Relaxed structures: Fd-3m C(100) on P21/c TaON(100)

4 cells of C(100) on 1 of TaON(100), with [01-1] along [010]; the film is strained by +2.8% and +0.0% in the plane and −0.3% along its normal. The learned potential PET-MAD placed the film on the substrate, for up to three pairs of terminations. DFT then relaxed up to 6 Å on each side of the interface, with the rest of the substrate held and the rest of the film rigid, and the same atoms of each slab alone.

The interface (C64H8N16O16Ta16), relaxed in r2SCAN+rVV10:
120
Lattice="5.0313 0 0 0 5.1739 0 0 0 48" pbc="T T F"
O 1.169 0.209 6.93
O 1.349 2.797 6.929
Ta 2.158 1.401 8.072
Ta 0.357 3.987 8.075
N 3.767 0.172 8.662
N 3.779 2.757 8.665
N 1.295 0.059 9.416
N 1.22 2.645 9.417
Ta 4.754 1.399 10.031
Ta 2.793 3.986 10.029
O 3.395 2.288 11.157
O 4.152 4.875 11.156
O 0.858 1.373 11.81
O 1.659 3.96 11.809
Ta 2.291 2.242 12.914
Ta 0.225 4.829 12.914
N 3.742 0.995 13.645
N 3.805 3.582 13.645
N 1.29 0.886 14.204
N 1.226 3.473 14.204
Ta 4.807 2.226 14.935
Ta 2.74 4.813 14.935
O 4.168 0.496 16.06
O 3.379 3.083 16.06
O 0.864 2.208 16.678
O 1.652 4.795 16.678
Ta 0.225 0.478 17.802
Ta 2.291 3.065 17.802
N 3.742 1.818 18.533
N 3.805 4.405 18.533
N 1.29 1.709 19.092
N 1.226 4.296 19.092
Ta 2.74 0.463 19.823
Ta 4.807 3.049 19.823
O 4.177 1.299 20.945
O 3.365 3.891 20.942
O 1.666 0.468 21.567
O 0.837 3.054 21.57
Ta 0.201 1.319 22.686
Ta 2.316 3.923 22.688
N 3.811 0.015 23.448
N 3.718 2.591 23.427
N 1.321 2.607 23.944
N 1.201 0.015 23.962
Ta 2.677 1.281 24.699
Ta 4.842 3.834 24.666
O 4.681 1.72 25.554
O 2.894 4.352 25.604
C 2.522 2.043 26.816
C 4.966 2.097 26.897
C 0.01 3.733 26.861
C 2.597 3.759 26.865
C 1.254 1.703 27.633
C 1.285 4.107 27.636
C 3.748 1.714 27.715
C 3.807 4.085 27.722
C 1.266 0.316 28.462
C 3.781 0.312 28.499
C 1.274 2.904 28.639
C 3.775 2.902 28.695
C 0.012 0.319 29.409
C 2.52 0.314 29.41
C 0.017 2.904 29.513
C 2.516 2.9 29.52
C 0.017 1.606 30.352
C 2.52 1.601 30.355
C 0.014 4.203 30.353
C 2.517 4.2 30.355
C 1.267 1.61 31.243
C 3.782 1.61 31.243
C 1.267 4.197 31.243
C 3.782 4.197 31.243
C 1.267 0.317 32.131
C 3.783 0.317 32.131
C 1.267 2.903 32.131
C 3.783 2.903 32.131
C 0.009 0.316 33.018
C 2.525 0.316 33.018
C 0.009 2.903 33.018
C 2.525 2.903 33.018
C 0.009 1.61 33.906
C 2.525 1.61 33.906
C 0.009 4.197 33.906
C 2.525 4.197 33.906
C 1.267 1.61 34.792
C 3.782 1.61 34.792
C 1.267 4.197 34.792
C 3.782 4.197 34.792
C 1.267 0.317 35.68
C 3.783 0.317 35.68
C 1.267 2.903 35.68
C 3.783 2.903 35.68
C 0.01 0.316 36.563
C 2.525 0.316 36.563
C 0.01 2.903 36.563
C 2.525 2.903 36.563
C 0.01 1.61 37.448
C 2.526 1.61 37.448
C 0.01 4.197 37.448
C 2.526 4.197 37.448
C 1.269 1.607 38.328
C 3.784 1.607 38.328
C 1.269 4.194 38.328
C 3.784 4.194 38.328
C 1.269 0.31 39.225
C 3.785 0.31 39.225
C 1.269 2.897 39.225
C 3.785 2.897 39.225
C 0.011 0.464 40.061
C 2.527 0.464 40.061
C 0.011 3.051 40.061
C 2.527 3.051 40.061
H 0.005 1.466 40.34
H 2.521 1.466 40.34
H 0.005 4.053 40.34
H 2.521 4.053 40.34
H 0.017 0.024 41.057
H 2.533 0.024 41.057
H 0.017 2.611 41.057
H 2.533 2.611 41.057

The strained slab of Fd-3m C(100) alone (C64H8), relaxed in r2SCAN+rVV10:
72
Lattice="5.0313 0 0 0 5.1739 0 0 0 28" pbc="T T F"
C 2.537 2.25 6.941
C 0.021 2.251 6.939
C 0.021 3.629 6.939
C 2.537 3.629 6.941
C 1.278 1.754 7.611
C 3.796 1.753 7.61
C 1.278 4.125 7.609
C 3.796 4.123 7.612
C 1.279 0.353 8.405
C 3.795 0.351 8.406
C 1.277 2.941 8.681
C 3.795 2.937 8.682
C 2.537 0.351 9.349
C 0.022 0.351 9.351
C 0.02 2.939 9.514
C 2.536 2.939 9.512
C 0.021 1.633 10.324
C 2.536 1.632 10.323
C 0.02 4.244 10.326
C 2.537 4.246 10.324
C 1.278 1.645 11.212
C 3.794 1.645 11.212
C 1.278 4.232 11.212
C 3.794 4.232 11.212
C 1.279 0.352 12.099
C 3.795 0.352 12.099
C 1.279 2.939 12.099
C 3.795 2.939 12.099
C 0.021 0.352 12.986
C 2.536 0.352 12.986
C 0.021 2.939 12.986
C 2.536 2.939 12.986
C 0.021 1.646 13.874
C 2.537 1.646 13.874
C 0.021 4.233 13.874
C 2.537 4.233 13.874
C 1.278 1.645 14.761
C 3.794 1.645 14.761
C 1.278 4.232 14.761
C 3.794 4.232 14.761
C 1.279 0.352 15.648
C 3.795 0.352 15.648
C 1.279 2.939 15.648
C 3.795 2.939 15.648
C 0.021 0.352 16.531
C 2.537 0.352 16.531
C 0.021 2.939 16.531
C 2.537 2.939 16.531
C 0.022 1.645 17.416
C 2.537 1.645 17.416
C 0.022 4.232 17.416
C 2.537 4.232 17.416
C 1.28 1.643 18.297
C 3.796 1.643 18.297
C 1.28 4.229 18.297
C 3.796 4.229 18.297
C 1.281 0.346 19.194
C 3.797 0.346 19.194
C 1.281 2.933 19.194
C 3.797 2.933 19.194
C 0.023 0.5 20.029
C 2.539 0.5 20.029
C 0.023 3.087 20.029
C 2.539 3.087 20.029
H 0.017 1.502 20.308
H 2.532 1.502 20.308
H 0.017 4.089 20.308
H 2.532 4.089 20.308
H 0.029 0.06 21.025
H 2.544 0.06 21.025
H 0.029 2.647 21.025
H 2.544 2.647 21.025
